Relaxed surfaces of Sr3Zn3CdMg2Sb6 (Pnma)

Miller indices refer to the conventional cell with roughly a = 10.6 Å, b = 13.7 Å, c = 11.8 Å. A slab's termination, or an adsorbate's site, needn't be the most stable one. Unless it was free, the lattice is the bulk crystal's, which may come from another functional.

A (201) slab (12 Cd, 24 Mg, 72 Sb, 36 Sr and 36 Zn atoms), relaxed in r2SCAN with the first 87 atoms held:
180
Lattice="13.4411 0 0 0 25.7993 0 0 0 30.2025" pbc="T T F"
Cd 3.36 3.868 12.245
Sb 3.36 0.919 12.287
Mg 7.869 3.874 12.285
Mg 12.292 3.874 12.285
Sb 7.782 0.995 12.354
Sb 12.38 0.995 12.354
Sr 3.36 7.364 12.59
Sr 7.845 7.435 12.616
Sr 12.316 7.435 12.616
Sb 7.84 22.513 12.643
Sb 12.321 22.513 12.643
Zn 7.847 15.081 12.717
Zn 12.315 15.081 12.717
Sb 3.36 22.527 12.651
Zn 3.36 15.077 12.801
Sb 3.36 12.422 12.938
Mg 1.149 10.663 13.012
Mg 5.572 10.663 13.012
Cd 10.081 10.69 13.043
Sb 7.782 12.425 13.04
Sb 12.38 12.425 13.04
Sr 3.36 19.107 13.13
Sr 7.845 19.082 13.201
Sr 12.316 19.082 13.201
Sb 1.12 16.382 13.327
Sb 5.601 16.382 13.327
Sb 10.081 16.385 13.311
Zn 1.126 22.144 14.032
Zn 5.594 22.144 14.032
Zn 10.081 22.077 13.981
Zn 7.847 24.841 14.182
Zn 12.315 24.841 14.182
Zn 3.36 24.908 14.234
Sb 3.36 4.801 14.903
Sb 7.84 4.804 14.887
Sb 12.321 4.804 14.887
Sr 1.125 2.104 15.013
Sr 5.596 2.104 15.013
Sr 10.081 2.079 15.085
Sb 1.061 8.761 15.174
Sb 5.659 8.761 15.174
Cd 3.36 10.496 15.172
Mg 7.869 10.523 15.202
Mg 12.292 10.523 15.202
Sb 10.081 8.764 15.276
Zn 10.081 6.109 15.413
Zn 1.126 6.105 15.497
Zn 5.594 6.105 15.497
Sr 1.125 13.751 15.598
Sr 5.596 13.751 15.598
Sr 10.081 13.822 15.624
Sb 1.12 24.473 15.571
Sb 5.601 24.473 15.571
Sb 10.081 24.459 15.563
Mg 1.149 17.312 15.929
Mg 5.572 17.312 15.929
Sb 1.061 20.191 15.86
Sb 5.659 20.191 15.86
Sb 10.081 20.267 15.928
Cd 10.081 17.318 15.969
Sb 3.36 16.125 17.23
Cd 3.36 19.074 17.188
Mg 7.869 19.08 17.228
Mg 12.292 19.08 17.228
Sb 7.782 16.202 17.297
Sb 12.38 16.202 17.297
Sr 3.36 22.571 17.533
Sb 3.36 11.934 17.594
Sb 7.84 11.92 17.586
Sb 12.321 11.92 17.586
Sr 7.845 22.642 17.559
Sr 12.316 22.642 17.559
Zn 3.36 4.484 17.745
Zn 7.847 4.488 17.661
Zn 12.315 4.488 17.661
Sb 3.36 1.829 17.881
Mg 1.149 0.07 17.955
Mg 5.572 0.07 17.955
Cd 10.081 0.097 17.986
Sb 7.782 1.832 17.983
Sb 12.38 1.832 17.983
Sr 3.36 8.514 18.073
Sr 7.845 8.489 18.144
Sr 12.316 8.489 18.144
Sb 1.12 5.789 18.27
Sb 5.601 5.789 18.27
Sb 10.081 5.792 18.254
Sb 3.36 6.985 7.293
Sb 7.834 6.989 7.303
Sb 12.328 6.989 7.303
Sb 3.36 23.109 8.11
Sb 1.129 1.322 8.199
Sb 5.592 1.322 8.199
Sb 10.081 1.305 8.207
Mg 1.159 21.442 8.179
Mg 5.562 21.442 8.179
Sb 7.761 23.141 8.2
Sb 12.401 23.141 8.2
Zn 3.36 25.755 8.176
Zn 7.827 25.765 8.192
Zn 12.334 25.765 8.192
Cd 10.081 21.621 8.445
Sr 3.36 3.918 8.543
Sr 7.854 3.89 8.535
Sr 12.308 3.89 8.535
Zn 10.081 6.636 8.696
Zn 1.128 6.67 8.732
Zn 5.592 6.67 8.732
Zn 3.36 8.613 9.306
Zn 7.828 8.61 9.326
Zn 12.333 8.61 9.326
Sb 3.36 15.324 9.941
Sb 7.852 15.365 9.903
Sb 12.309 15.365 9.903
Zn 10.081 16.776 9.976
Zn 1.131 16.723 10.077
Zn 5.59 16.723 10.077
Sb 1.073 19.366 10.159
Sb 5.647 19.366 10.159
Cd 3.36 21.009 10.253
Mg 7.834 21.045 10.258
Mg 12.328 21.045 10.258
Sr 1.096 13.061 10.427
Sr 5.624 13.061 10.427
Sb 10.081 19.387 10.389
Sb 1.13 9.442 10.492
Sb 5.591 9.442 10.492
Sb 10.081 9.46 10.47
Sr 10.081 13.093 10.548
Sr 1.141 24.309 10.727
Sr 5.579 24.309 10.727
Sr 10.081 24.435 10.811
Mg 1.143 2.071 10.923
Mg 5.577 2.071 10.923
Cd 10.081 2.097 10.951
Sb 1.067 5.04 10.982
Sb 5.653 5.04 10.982
Sb 10.081 5.105 11.008
Zn 10.081 12.628 18.759
Zn 1.114 12.662 18.752
Zn 5.606 12.662 18.752
Zn 3.36 14.695 19.466
Zn 7.832 14.689 19.467
Zn 12.33 14.689 19.467
Sr 1.147 17.432 19.63
Sr 5.574 17.432 19.63
Sr 10.081 17.407 19.647
Cd 3.36 25.433 19.949
Sb 3.36 19.944 20.005
Sb 7.845 19.934 20.006
Sb 12.316 19.934 20.006
Zn 1.113 21.262 20.074
Zn 5.607 21.262 20.074
Zn 10.081 21.269 20.067
Mg 7.87 25.526 20.06
Mg 12.292 25.526 20.06
Sb 1.06 23.917 20.159
Sb 5.66 23.917 20.159
Sr 1.136 3.25 20.299
Sr 5.584 3.25 20.299
Sr 10.081 3.309 20.307
Sb 10.081 23.942 20.257
Sb 1.13 14.255 20.911
Sb 5.591 14.255 20.911
Sb 10.081 14.261 20.895
Mg 1.108 6.393 21.021
Mg 5.612 6.393 21.021
Cd 10.081 6.413 21.039
Sb 1.06 9.315 21.057
Sb 5.661 9.315 21.057
Sr 3.36 11.658 21.119
Sr 7.841 11.73 21.137
Sr 12.321 11.73 21.137
Sb 10.081 9.373 21.21
Cd 3.36 7.934 22.012
Sb 3.36 5.11 22.171
Sb 7.811 5.15 22.228
Sb 12.351 5.15 22.228
Mg 7.87 7.949 22.239
Mg 12.292 7.949 22.239

A (201) slab (12 Cd, 24 Mg, 72 Sb, 36 Sr and 36 Zn atoms), relaxed in r2SCAN with the first 87 atoms held:
180
Lattice="13.4411 0 0 0 25.7993 0 0 0 30.2025" pbc="T T F"
Cd 3.36 3.868 12.245
Sb 3.36 0.919 12.287
Mg 7.869 3.874 12.285
Mg 12.292 3.874 12.285
Sb 7.782 0.995 12.354
Sb 12.38 0.995 12.354
Sr 3.36 7.364 12.59
Sr 7.845 7.435 12.616
Sr 12.316 7.435 12.616
Sb 7.84 22.513 12.643
Sb 12.321 22.513 12.643
Zn 7.847 15.081 12.717
Zn 12.315 15.081 12.717
Sb 3.36 22.527 12.651
Zn 3.36 15.077 12.801
Sb 3.36 12.422 12.938
Mg 1.149 10.663 13.012
Mg 5.572 10.663 13.012
Cd 10.081 10.69 13.043
Sb 7.782 12.425 13.04
Sb 12.38 12.425 13.04
Sr 3.36 19.107 13.13
Sr 7.845 19.082 13.201
Sr 12.316 19.082 13.201
Sb 1.12 16.382 13.327
Sb 5.601 16.382 13.327
Sb 10.081 16.385 13.311
Zn 1.126 22.144 14.032
Zn 5.594 22.144 14.032
Zn 10.081 22.077 13.981
Zn 7.847 24.841 14.182
Zn 12.315 24.841 14.182
Zn 3.36 24.908 14.234
Sb 3.36 4.801 14.903
Sb 7.84 4.804 14.887
Sb 12.321 4.804 14.887
Sr 1.125 2.104 15.013
Sr 5.596 2.104 15.013
Sr 10.081 2.079 15.085
Sb 1.061 8.761 15.174
Sb 5.659 8.761 15.174
Cd 3.36 10.496 15.172
Mg 7.869 10.523 15.202
Mg 12.292 10.523 15.202
Sb 10.081 8.764 15.276
Zn 10.081 6.109 15.413
Zn 1.126 6.105 15.497
Zn 5.594 6.105 15.497
Sr 1.125 13.751 15.598
Sr 5.596 13.751 15.598
Sr 10.081 13.822 15.624
Sb 1.12 24.473 15.571
Sb 5.601 24.473 15.571
Sb 10.081 24.459 15.563
Mg 1.149 17.312 15.929
Mg 5.572 17.312 15.929
Sb 1.061 20.191 15.86
Sb 5.659 20.191 15.86
Sb 10.081 20.267 15.928
Cd 10.081 17.318 15.969
Sb 3.36 16.125 17.23
Cd 3.36 19.074 17.188
Mg 7.869 19.08 17.228
Mg 12.292 19.08 17.228
Sb 7.782 16.202 17.297
Sb 12.38 16.202 17.297
Sr 3.36 22.571 17.533
Sb 3.36 11.934 17.594
Sb 7.84 11.92 17.586
Sb 12.321 11.92 17.586
Sr 7.845 22.642 17.559
Sr 12.316 22.642 17.559
Zn 3.36 4.484 17.745
Zn 7.847 4.488 17.661
Zn 12.315 4.488 17.661
Sb 3.36 1.829 17.881
Mg 1.149 0.07 17.955
Mg 5.572 0.07 17.955
Cd 10.081 0.097 17.986
Sb 7.782 1.832 17.983
Sb 12.38 1.832 17.983
Sr 3.36 8.514 18.073
Sr 7.845 8.489 18.144
Sr 12.316 8.489 18.144
Sb 1.12 5.789 18.27
Sb 5.601 5.789 18.27
Sb 10.081 5.792 18.254
Sb 3.36 6.992 7.287
Sb 7.835 6.998 7.295
Sb 12.327 6.998 7.295
Sb 3.36 23.115 8.112
Sb 1.128 1.325 8.191
Sb 5.592 1.325 8.191
Sb 10.081 1.303 8.202
Mg 1.159 21.44 8.159
Mg 5.561 21.44 8.159
Sb 7.757 23.145 8.179
Sb 12.404 23.145 8.179
Zn 3.36 25.763 8.18
Zn 7.826 25.77 8.188
Zn 12.336 25.77 8.188
Cd 10.081 21.627 8.418
Sr 3.36 3.922 8.543
Sr 7.856 3.893 8.534
Sr 12.306 3.893 8.534
Zn 10.081 6.648 8.708
Zn 1.127 6.681 8.743
Zn 5.593 6.681 8.743
Zn 3.36 8.623 9.294
Zn 7.828 8.617 9.316
Zn 12.334 8.617 9.316
Sb 3.36 15.338 9.936
Sb 7.854 15.369 9.898
Sb 12.308 15.369 9.898
Zn 10.081 16.78 9.954
Zn 1.126 16.731 10.064
Zn 5.595 16.731 10.064
Sb 1.071 19.368 10.134
Sb 5.649 19.368 10.134
Sb 10.081 19.388 10.339
Cd 3.36 21.031 10.257
Mg 7.833 21.075 10.254
Mg 12.329 21.075 10.254
Sr 1.098 13.065 10.435
Sr 5.622 13.065 10.435
Sb 1.13 9.455 10.479
Sb 5.59 9.455 10.479
Sb 10.081 9.47 10.461
Sr 10.081 13.088 10.552
Sr 1.139 24.321 10.748
Sr 5.582 24.321 10.748
Sr 10.081 24.444 10.832
Mg 1.145 2.072 10.919
Mg 5.576 2.072 10.919
Cd 10.081 2.096 10.948
Sb 1.066 5.042 10.973
Sb 5.655 5.042 10.973
Sb 10.081 5.107 11
Zn 1.114 12.662 18.766
Zn 5.606 12.662 18.766
Zn 10.081 12.651 18.758
Zn 3.36 14.781 19.5
Zn 7.827 14.794 19.517
Zn 12.334 14.794 19.517
Sr 1.153 17.498 19.644
Sr 5.567 17.498 19.644
Sr 10.081 17.465 19.662
Sb 7.839 19.927 20.004
Sb 12.322 19.927 20.004
Sb 3.36 19.955 19.999
Zn 1.101 21.324 20.04
Zn 5.619 21.324 20.04
Sb 1.234 23.941 20.04
Sb 5.486 23.941 20.04
Zn 10.081 21.258 20.072
Mg 7.795 25.394 20.056
Mg 12.366 25.394 20.056
Sb 10.081 23.92 20.229
Sr 1.269 3.145 20.327
Sr 5.451 3.145 20.327
Sr 10.081 3.274 20.272
Cd 3.36 0.168 20.754
Sb 1.133 14.259 20.929
Sb 5.588 14.259 20.929
Sb 10.081 14.267 20.911
Mg 1.11 6.373 21.005
Mg 5.61 6.373 21.005
Cd 10.081 6.389 21.039
Sb 1.053 9.333 21.04
Sb 5.667 9.333 21.04
Sb 10.081 9.373 21.193
Sr 3.36 11.645 21.152
Sr 7.845 11.724 21.169
Sr 12.317 11.724 21.169
Cd 3.36 7.953 21.993
Sb 3.36 5.165 22.239
Sb 7.808 5.151 22.246
Sb 12.354 5.151 22.246
Mg 7.866 7.943 22.23
Mg 12.296 7.943 22.23

A (101) slab (8 Cd, 16 Mg, 48 Sb, 24 Sr and 24 Zn atoms), relaxed in r2SCAN with the first 60 atoms held:
120
Lattice="13.4411 0 0 0 15.9897 0 0 0 32.0148" pbc="T T F"
Cd 3.36 8.783 12.304
Mg 7.869 8.818 12.325
Mg 12.292 8.818 12.325
Sb 3.36 14.772 12.521
Sb 7.782 14.866 12.562
Sb 12.38 14.866 12.562
Sb 1.061 7.134 12.843
Sb 5.659 7.134 12.843
Sb 10.081 7.168 12.939
Sb 3.36 3.284 13.809
Sb 7.84 3.282 13.793
Sb 12.321 3.282 13.793
Zn 10.081 4.685 13.89
Zn 1.126 4.707 13.971
Zn 5.594 4.707 13.971
Sb 3.36 10.899 14.164
Sb 7.84 10.883 14.16
Sb 12.321 10.883 14.16
Sr 1.125 0.753 14.748
Sr 5.596 0.753 14.748
Sr 10.081 0.751 14.824
Zn 7.847 13.573 14.904
Zn 12.315 13.573 14.904
Zn 3.36 13.653 14.932
Zn 10.081 10.883 15.567
Zn 1.126 10.962 15.595
Zn 5.594 10.962 15.595
Sr 3.36 7.795 15.676
Sr 7.845 7.793 15.751
Sr 12.316 7.793 15.751
Sb 10.081 13.637 16.336
Sb 1.12 13.652 16.339
Sb 5.601 13.652 16.339
Zn 7.847 3.838 16.528
Zn 12.315 3.838 16.528
Zn 3.36 3.861 16.609
Sb 1.12 5.264 16.706
Sb 5.601 5.264 16.706
Sb 10.081 5.262 16.69
Sb 3.36 1.378 17.56
Sb 7.782 1.412 17.657
Sb 12.38 1.412 17.657
Sb 1.061 9.669 17.938
Sb 5.659 9.669 17.938
Sb 10.081 9.763 17.978
Mg 1.149 15.718 18.175
Mg 5.572 15.718 18.175
Cd 10.081 15.753 18.195
Sr 3.36 12.45 18.793
Sr 7.845 12.526 18.796
Sr 12.316 12.526 18.796
Mg 1.149 6.953 18.893
Mg 5.572 6.953 18.893
Cd 10.081 6.971 18.929
Cd 3.36 9.018 19.546
Mg 7.869 9.036 19.582
Mg 12.292 9.036 19.582
Sr 1.125 3.464 19.679
Sr 5.596 3.464 19.679
Sr 10.081 3.54 19.682
Sr 3.36 0.321 8.309
Sr 7.883 0.215 8.358
Sr 12.279 0.215 8.358
Sb 10.081 13.764 8.543
Sb 1.126 13.834 8.566
Sb 5.595 13.834 8.566
Zn 7.808 12.473 8.989
Zn 12.353 12.473 8.989
Zn 3.36 12.555 8.982
Cd 10.081 7.691 9.573
Sb 3.36 9.977 9.577
Sb 1.078 2.312 9.835
Sb 5.643 2.312 9.835
Sb 10.081 2.317 9.823
Sb 7.991 9.99 9.758
Sb 12.171 9.99 9.758
Mg 1.064 8.669 10.193
Mg 5.656 8.669 10.193
Mg 1.145 15.496 10.941
Mg 5.576 15.496 10.941
Cd 10.081 15.437 10.958
Sr 8.023 5.134 11.067
Sr 12.139 5.134 11.067
Sr 3.36 5.008 11.163
Cd 3.36 1.6 11.562
Mg 7.874 1.635 11.588
Mg 12.288 1.635 11.588
Sr 10.081 11.994 11.809
Sr 1.087 12.072 11.889
Sr 5.634 12.072 11.889
Sb 3.36 6.205 20.49
Sb 7.784 6.266 20.466
Sb 12.377 6.266 20.466
Sb 1.08 14.347 20.687
Sb 5.64 14.347 20.687
Mg 7.853 0.088 20.754
Mg 12.309 0.088 20.754
Sb 10.081 14.39 20.752
Cd 3.36 15.868 21.229
Zn 1.099 11.889 21.592
Zn 5.621 11.889 21.592
Zn 10.081 11.881 21.555
Sb 3.36 10.623 21.955
Sb 7.853 10.602 21.966
Sb 12.309 10.602 21.966
Sb 7.841 2.429 22.24
Sb 12.321 2.429 22.24
Sb 3.36 2.472 22.167
Sr 1.124 8.112 22.454
Sr 5.596 8.112 22.454
Sr 10.081 8.059 22.455
Zn 7.86 5.265 23.047
Zn 12.302 5.265 23.047
Zn 3.36 5.466 23.18
Zn 1.13 3.402 23.257
Zn 5.59 3.402 23.257
Zn 10.081 3.383 23.271
Sb 1.081 5.595 24.625
Sb 5.639 5.595 24.625
Sb 10.081 5.582 24.615

A (100) slab (4 Cd, 8 Mg, 24 Sb, 12 Sr and 12 Zn atoms), relaxed in r2SCAN with the first 27 atoms held:
60
Lattice="11.6895 0 0 0 13.4411 0 0 0 26.6339" pbc="T T F"
Mg 11.163 1.149 11.554
Mg 11.163 5.572 11.554
Cd 11.152 10.081 11.593
Zn 4.616 10.081 11.804
Zn 4.655 1.126 11.878
Zn 4.655 5.594 11.878
Sb 9.538 3.36 12.231
Sb 9.578 7.782 12.324
Sb 9.578 12.38 12.324
Sb 2.111 1.061 12.709
Sb 2.111 5.659 12.709
Sb 2.152 10.081 12.802
Zn 7.074 3.36 13.229
Zn 7.035 7.847 13.155
Zn 7.035 12.315 13.155
Cd 0.538 3.36 13.44
Mg 0.527 7.869 13.479
Mg 0.527 12.292 13.479
Sb 6.105 10.081 14.244
Sb 6.114 1.12 14.258
Sb 6.114 5.601 14.258
Sr 9.459 1.125 15.203
Sr 3.561 3.36 15.231
Sr 9.459 5.596 15.203
Sr 3.614 7.845 15.285
Sr 9.405 10.081 15.257
Sr 3.614 12.316 15.285
Sb 11.351 1.105 8.673
Sb 11.351 5.616 8.673
Sb 11.234 10.081 8.665
Zn 10.551 3.36 9.684
Zn 10.394 7.821 9.665
Zn 10.394 12.341 9.665
Sr 2.182 3.36 10.184
Sr 2.163 7.864 10.152
Sr 2.163 12.298 10.152
Sr 7.739 1.129 10.408
Sr 7.739 5.592 10.408
Sb 5.376 3.36 10.466
Sb 5.4 7.838 10.476
Sr 7.784 10.081 10.463
Sb 5.4 12.324 10.476
Sb 0.122 3.36 16.22
Sb 0.116 7.85 16.218
Sb 0.116 12.311 16.218
Zn 1.278 1.107 16.886
Zn 1.278 5.614 16.886
Zn 1.269 10.081 16.914
Mg 6.392 1.085 17.049
Mg 6.392 5.635 17.049
Cd 6.407 10.081 17.065
Sb 7.929 3.36 17.802
Sb 7.891 7.824 17.935
Sb 7.891 12.337 17.935
Sb 3.598 1.055 18.039
Sb 3.598 5.666 18.039
Sb 3.587 10.081 18.088
Cd 5.157 3.36 18.39
Mg 5.177 7.879 18.722
Mg 5.177 12.283 18.722

A (100) slab (4 Cd, 8 Mg, 24 Sb, 12 Sr and 12 Zn atoms), relaxed in r2SCAN with the first 27 atoms held:
60
Lattice="11.6895 0 0 0 13.4411 0 0 0 26.6339" pbc="T T F"
Mg 11.163 1.149 11.554
Mg 11.163 5.572 11.554
Cd 11.152 10.081 11.593
Zn 4.616 10.081 11.804
Zn 4.655 1.126 11.878
Zn 4.655 5.594 11.878
Sb 9.538 3.36 12.231
Sb 9.578 7.782 12.324
Sb 9.578 12.38 12.324
Sb 2.111 1.061 12.709
Sb 2.111 5.659 12.709
Sb 2.152 10.081 12.802
Zn 7.074 3.36 13.229
Zn 7.035 7.847 13.155
Zn 7.035 12.315 13.155
Cd 0.538 3.36 13.44
Mg 0.527 7.869 13.479
Mg 0.527 12.292 13.479
Sb 6.105 10.081 14.244
Sb 6.114 1.12 14.258
Sb 6.114 5.601 14.258
Sr 9.459 1.125 15.203
Sr 3.561 3.36 15.231
Sr 9.459 5.596 15.203
Sr 3.614 7.845 15.285
Sr 9.405 10.081 15.257
Sr 3.614 12.316 15.285
Sb 11.343 1.114 8.666
Sb 11.343 5.607 8.666
Sb 11.25 10.081 8.669
Zn 10.48 3.36 9.649
Zn 10.398 7.822 9.669
Zn 10.398 12.34 9.669
Sr 2.182 3.36 10.176
Sr 2.158 7.868 10.15
Sr 2.158 12.293 10.15
Sr 7.728 1.115 10.398
Sr 7.728 5.606 10.398
Sb 5.383 3.36 10.469
Sb 5.384 7.839 10.456
Sr 7.769 10.081 10.485
Sb 5.384 12.322 10.456
Sb 0.131 3.36 16.219
Sb 0.12 7.848 16.216
Sb 0.12 12.313 16.216
Zn 1.294 1.106 16.876
Zn 1.294 5.614 16.876
Zn 1.282 10.081 16.9
Mg 6.423 1.084 17.052
Mg 6.423 5.637 17.052
Cd 6.429 10.081 17.069
Sb 7.954 3.36 17.71
Sb 7.907 7.826 17.892
Sb 7.907 12.336 17.892
Sb 3.616 1.054 18.02
Sb 3.616 5.666 18.02
Sb 3.595 10.081 18.075
Cd 5.176 3.36 18.351
Mg 5.191 7.882 18.695
Mg 5.191 12.279 18.695
